Relaxed structures from a DFT study of these cases:
- Ge in place of one Rh atom in the top plane of the Rh(111) surface
- Ge in place of one Rh atom 2.2 Å below the Rh(111) surface
- Ge in place of one Rh atom 4.3 Å below the Rh(111) surface

They can include metastable forms, forms that only their symmetry keeps from distorting, and reference structures, such as a clean host or a free molecule. Many lattices were held, and may come from another functional. Learned potentials proposed many of the starting structures, and made any amorphous part.

A slab (1 Ge and 53 Rh atoms), relaxed in rev-vdW-DF2 with the first 18 atoms held:
54
Lattice="8.0755 0 0 -4.0377 6.9936 0 0 0 24.5" pbc="T T F"
Rh 1.346 0.777 5.5
Rh 4.038 0.777 5.5
Rh 6.73 0.777 5.5
Rh 0 3.108 5.5
Rh 2.692 3.108 5.5
Rh 5.384 3.108 5.5
Rh -1.346 5.439 5.5
Rh 1.346 5.439 5.5
Rh 4.038 5.439 5.5
Rh 0 0 7.698
Rh 2.692 0 7.698
Rh 5.384 0 7.698
Rh -1.346 2.331 7.698
Rh 1.346 2.331 7.698
Rh 4.038 2.331 7.698
Rh -2.692 4.662 7.698
Rh 0 4.662 7.698
Rh 2.692 4.662 7.698
Rh 0.004 1.555 9.873
Rh 2.688 1.555 9.873
Rh 5.384 1.554 9.884
Rh -1.343 3.888 9.873
Rh 1.346 3.885 9.872
Rh 4.035 3.888 9.873
Rh -2.692 6.217 9.882
Rh -0.001 6.213 9.873
Rh 2.693 6.213 9.873
Rh 1.346 0.779 12.09
Rh 4.042 0.78 12.068
Rh 6.725 0.78 12.068
Rh -0.005 3.105 12.087
Rh 2.697 3.105 12.087
Rh 5.384 3.103 12.068
Rh -1.344 5.438 12.09
Rh 1.346 5.445 12.087
Rh 4.036 5.438 12.09
Rh 5.384 0.008 14.27
Rh 1.346 2.335 14.271
Rh 4.044 2.327 14.27
Rh 6.723 2.327 14.27
Rh -2.692 4.671 14.267
Rh 0.003 4.661 14.271
Rh 2.689 4.661 14.271
Rh -4.03 6.989 14.267
Rh -1.354 6.989 14.267
Rh 0.004 1.56 16.432
Rh 2.687 1.56 16.432
Rh 5.384 1.554 16.419
Rh -1.339 3.886 16.432
Rh 1.346 3.885 16.443
Rh 4.03 3.886 16.432
Rh 0.003 6.21 16.432
Rh 2.689 6.21 16.432
Ge -2.692 6.217 16.477

A slab (1 Ge and 53 Rh atoms), relaxed in rev-vdW-DF2 with the first 18 atoms held:
54
Lattice="8.0755 0 0 -4.0377 6.9936 0 0 0 24.5" pbc="T T F"
Rh 1.346 0.777 5.5
Rh 4.038 0.777 5.5
Rh 6.73 0.777 5.5
Rh 0 3.108 5.5
Rh 2.692 3.108 5.5
Rh 5.384 3.108 5.5
Rh -1.346 5.439 5.5
Rh 1.346 5.439 5.5
Rh 4.038 5.439 5.5
Rh 0 0 7.698
Rh 2.692 0 7.698
Rh 5.384 0 7.698
Rh -1.346 2.331 7.698
Rh 1.346 2.331 7.698
Rh 4.038 2.331 7.698
Rh -2.692 4.662 7.698
Rh 0 4.662 7.698
Rh 2.692 4.662 7.698
Rh 0 1.555 9.876
Rh 2.692 1.554 9.875
Rh 5.383 1.555 9.875
Rh -1.345 3.886 9.871
Rh 1.345 3.886 9.871
Rh 4.038 3.885 9.875
Rh -2.691 6.216 9.876
Rh 0 6.216 9.871
Rh 2.691 6.216 9.876
Rh 1.348 0.778 12.086
Rh 4.038 0.776 12.083
Rh 6.728 0.778 12.086
Rh 0 3.111 12.087
Rh 2.691 3.109 12.083
Rh 5.384 3.109 12.082
Rh -1.343 5.438 12.087
Rh 1.343 5.438 12.087
Rh 4.038 5.437 12.086
Rh 0 0 14.273
Rh 2.697 0.01 14.27
Rh 5.378 0.009 14.27
Rh 1.357 2.331 14.27
Ge 4.038 2.331 14.285
Rh 6.718 2.331 14.27
Rh 0 4.662 14.258
Rh 2.698 4.652 14.27
Rh 5.378 4.652 14.27
Rh 0 1.552 16.415
Rh 2.709 1.564 16.416
Rh 5.367 1.564 16.416
Rh -1.34 3.888 16.418
Rh 1.341 3.888 16.418
Rh 4.038 3.866 16.416
Rh -2.694 6.218 16.415
Rh 0 6.21 16.418
Rh 2.694 6.218 16.415

A slab (1 Ge and 53 Rh atoms), relaxed in rev-vdW-DF2 with the first 18 atoms held:
54
Lattice="8.0755 0 0 -4.0377 6.9936 0 0 0 24.5" pbc="T T F"
Rh 1.346 0.777 5.5
Rh 4.038 0.777 5.5
Rh 6.73 0.777 5.5
Rh 0 3.108 5.5
Rh 2.692 3.108 5.5
Rh 5.384 3.108 5.5
Rh -1.346 5.439 5.5
Rh 1.346 5.439 5.5
Rh 4.038 5.439 5.5
Rh 0 0 7.698
Rh 2.692 0 7.698
Rh 5.384 0 7.698
Rh -1.346 2.331 7.698
Rh 1.346 2.331 7.698
Rh 4.038 2.331 7.698
Rh -2.692 4.662 7.698
Rh 0 4.662 7.698
Rh 2.692 4.662 7.698
Rh -0.004 1.552 9.882
Rh 2.692 1.556 9.88
Rh 5.388 1.552 9.882
Rh -1.346 3.883 9.87
Rh 1.348 3.884 9.88
Rh 4.036 3.884 9.88
Rh -2.693 6.217 9.87
Rh 0.002 6.217 9.87
Rh 2.692 6.221 9.882
Rh 1.351 0.77 12.09
Rh 4.033 0.77 12.09
Rh 6.73 0.777 12.091
Rh -0.003 3.116 12.09
Rh 2.692 3.108 12.09
Rh 5.387 3.116 12.09
Ge -1.345 5.44 12.076
Rh 1.338 5.439 12.09
Rh 4.046 5.439 12.09
Rh 0 0 14.27
Rh 5.383 0 14.27
Rh -1.346 2.332 14.27
Rh 1.35 2.334 14.269
Rh 4.034 2.334 14.269
Rh -2.683 4.668 14.295
Rh -0.009 4.668 14.295
Rh 2.692 4.658 14.269
Rh -1.346 6.983 14.295
Rh 0.003 1.556 16.422
Rh 2.692 1.572 16.444
Rh 5.381 1.556 16.422
Rh -1.346 3.883 16.445
Rh 1.361 3.877 16.444
Rh 4.023 3.877 16.444
Rh -2.694 6.218 16.445
Rh 0.002 6.218 16.445
Rh 2.692 6.213 16.422
